Relaxed structures: NaTa0.25Nb0.75O3/SrTiO3 on La0.5Y0.5Ga0.25Sc0.75O3(001)

Each layer is strained to the substrate's lattice, and an alloy is one ordered cell. In a superlattice, the layers' middles were held while the interfaces relaxed.

Bulk NaTa0.25Nb0.75O3, strained in its (001) plane, started from a⁻a⁻c⁺ tilts (NaTa0.25Nb0.75O3), relaxed in r2SCAN:
{"group": "P-1", "cell": {"a": 5.6, "b": 5.6, "c": 7.729, "alpha": 90.01, "beta": 90.01, "gamma": 90.0}, "sites": [["Na", "2i", 0.012, 0.5073, 0.7495], ["Na", "2i", 0.4881, 0.0077, 0.2505], ["Nb", "1b", 0, 0, 0.5], ["Nb", "1e", 0.5, 0.5, 0], ["Nb", "1h", 0.5, 0.5, 0.5], ["O", "2i", 0.0062, 0.9284, 0.25], ["O", "2i", 0.235, 0.2653, 0.4636], ["O", "2i", 0.236, 0.2636, 0.0364], ["O", "2i", 0.2635, 0.7643, 0.9636], ["O", "2i", 0.265, 0.7652, 0.5364], ["O", "2i", 0.4938, 0.4285, 0.7501], ["Ta", "1a", 0, 0, 0]]}

Bulk NaTa0.25Nb0.75O3, strained in its (001) plane, started from a⁻a⁻c⁻ tilts (NaTa0.25Nb0.75O3), relaxed in r2SCAN:
{"group": "P-1", "cell": {"a": 5.6, "b": 5.6, "c": 7.729, "alpha": 90.0, "beta": 90.01, "gamma": 90.0}, "sites": [["Na", "2i", 0.0077, 0.4881, 0.2504], ["Na", "2i", 0.4928, 0.988, 0.2505], ["Nb", "1b", 0, 0, 0.5], ["Nb", "1e", 0.5, 0.5, 0], ["Nb", "1h", 0.5, 0.5, 0.5], ["O", "2i", 0.0716, 0.9938, 0.75], ["O", "2i", 0.2348, 0.735, 0.4636], ["O", "2i", 0.2357, 0.7365, 0.0364], ["O", "2i", 0.2637, 0.2359, 0.0363], ["O", "2i", 0.2652, 0.235, 0.4636], ["O", "2i", 0.4284, 0.4939, 0.7501], ["Ta", "1a", 0, 0, 0]]}

Bulk SrTiO3, strained in its (001) plane, started from a⁻a⁻c⁻ tilts (SrTiO3), relaxed in r2SCAN:
{"group": "C2/c", "cell": {"a": 9.555, "b": 5.6, "c": 5.6, "beta": 125.88}, "sites": [["O", "4e", 0, 0.225, 0.75], ["O", "8f", 0.2375, 0.4998, 0.7374], ["Sr", "4e", 0, 0.2497, 0.25], ["Ti", "4c", 0.25, 0.25, 0]]}

A superlattice of the two layers (11 Na, 8 Nb, 72 O, 13 Sr, 3 Ta and 13 Ti atoms), relaxed in r2SCAN:
120
Lattice="5.6 0 0 0 5.6 0 0.0028 -0.0032 46.4159" pbc="T T T"
Ta 5.584 0.065 0.063
Ti 2.754 2.888 0.06
O 4.162 4.239 0.134
O 4.245 1.446 0.164
Na 2.756 0.197 1.865
O 2.469 2.799 1.93
Na 0.011 2.942 1.879
O 0.359 5.553 1.959
O 4.024 1.211 3.607
O 4.386 4.011 3.623
Nb 5.561 0.188 3.896
Nb 2.83 2.996 3.857
O 1.202 1.571 4.127
O 1.597 4.374 4.149
Na 2.755 0.203 5.795
O 3.182 2.71 5.796
Na 0.042 2.994 5.794
O 5.201 5.517 5.801
O 1.321 1.475 7.448
O 1.477 4.277 7.448
Nb 2.801 2.799 7.729
Ta 0.001 5.599 7.729
O 4.125 1.32 8.01
O 4.281 4.123 8.011
O 0.402 0.033 9.662
Na 5.558 2.732 9.665
O 2.401 2.833 9.661
Na 2.842 5.531 9.666
O 4.116 1.314 11.313
O 4.287 4.114 11.313
Nb 2.802 2.798 11.594
Nb 0.002 5.598 11.594
O 1.317 1.482 11.875
O 1.487 4.282 11.875
Na 2.761 0.065 13.522
O 3.202 2.763 13.527
Na 0.045 2.864 13.523
O 5.201 5.563 13.526
O 1.246 1.569 15.17
O 1.555 4.375 15.2
Nb 2.783 2.654 15.454
Ta 0.008 5.466 15.457
O 4.024 1.237 15.715
O 4.384 4.042 15.741
O 0.356 0.159 17.377
Na 5.556 2.557 17.372
O 2.44 2.877 17.38
Na 2.824 5.336 17.36
O 4.42 4.016 19.048
O 3.968 1.186 19.13
Nb 2.754 2.652 19.325
Nb 0.018 5.438 19.304
O 1.637 4.437 19.48
O 1.211 1.611 19.598
O 3.083 2.83 21.236
O 5.376 5.521 21.234
Sr 2.82 0.01 21.393
Na 5.565 2.815 21.456
O 1.42 1.331 23.068
O 1.394 4.141 23.085
Ti 5.598 0.114 23.208
Ti 2.79 2.915 23.21
O 4.227 1.372 23.323
O 4.138 4.214 23.368
Sr 2.774 0.057 25.149
O 2.646 2.753 25.13
Sr 5.569 2.862 25.102
O 0.191 5.584 25.128
O 4.264 1.414 26.959
O 4.213 4.228 26.951
Ti 5.516 0.022 27.057
Ti 2.709 2.815 27.073
O 1.456 1.383 27.188
O 1.42 4.171 27.171
Sr 2.78 -0.002 29.012
O 2.969 2.8 29.001
Sr 5.572 2.802 29
O 5.471 5.592 28.999
O 1.403 1.397 30.837
O 1.403 4.197 30.837
Ti 2.803 2.797 30.933
Ti 0.003 5.597 30.933
O 4.203 1.397 31.029
O 4.203 4.197 31.029
Sr 0.005 2.797 32.868
O 2.664 2.797 32.868
O 0.142 5.597 32.868
Sr 2.801 5.597 32.868
O 4.203 1.397 34.707
O 4.203 4.197 34.707
Ti 2.803 2.797 34.803
Ti 0.003 5.597 34.803
O 1.403 1.397 34.899
O 1.403 4.197 34.899
O 2.942 2.797 36.739
Sr 5.601 2.797 36.739
Sr 2.805 5.597 36.739
O 5.464 5.597 36.739
O 1.398 1.367 38.57
O 1.404 4.17 38.568
Ti 0.006 0.068 38.664
Ti 2.8 2.87 38.686
O 4.21 1.368 38.779
O 4.198 4.172 38.778
O 0.169 0 40.61
Sr 2.799 0.003 40.603
Sr 0.005 2.798 40.603
O 2.639 2.804 40.608
O 4.201 1.431 42.413
O 4.209 4.236 42.418
Ti 5.594 5.528 42.519
Ti 2.804 2.727 42.573
O 1.41 1.43 42.665
O 1.391 4.233 42.669
O 5.395 0.023 44.477
O 3.008 2.81 44.479
Sr 5.589 2.79 44.459
Sr 2.796 5.588 44.457
O 1.444 1.366 46.207
O 1.376 4.161 46.186
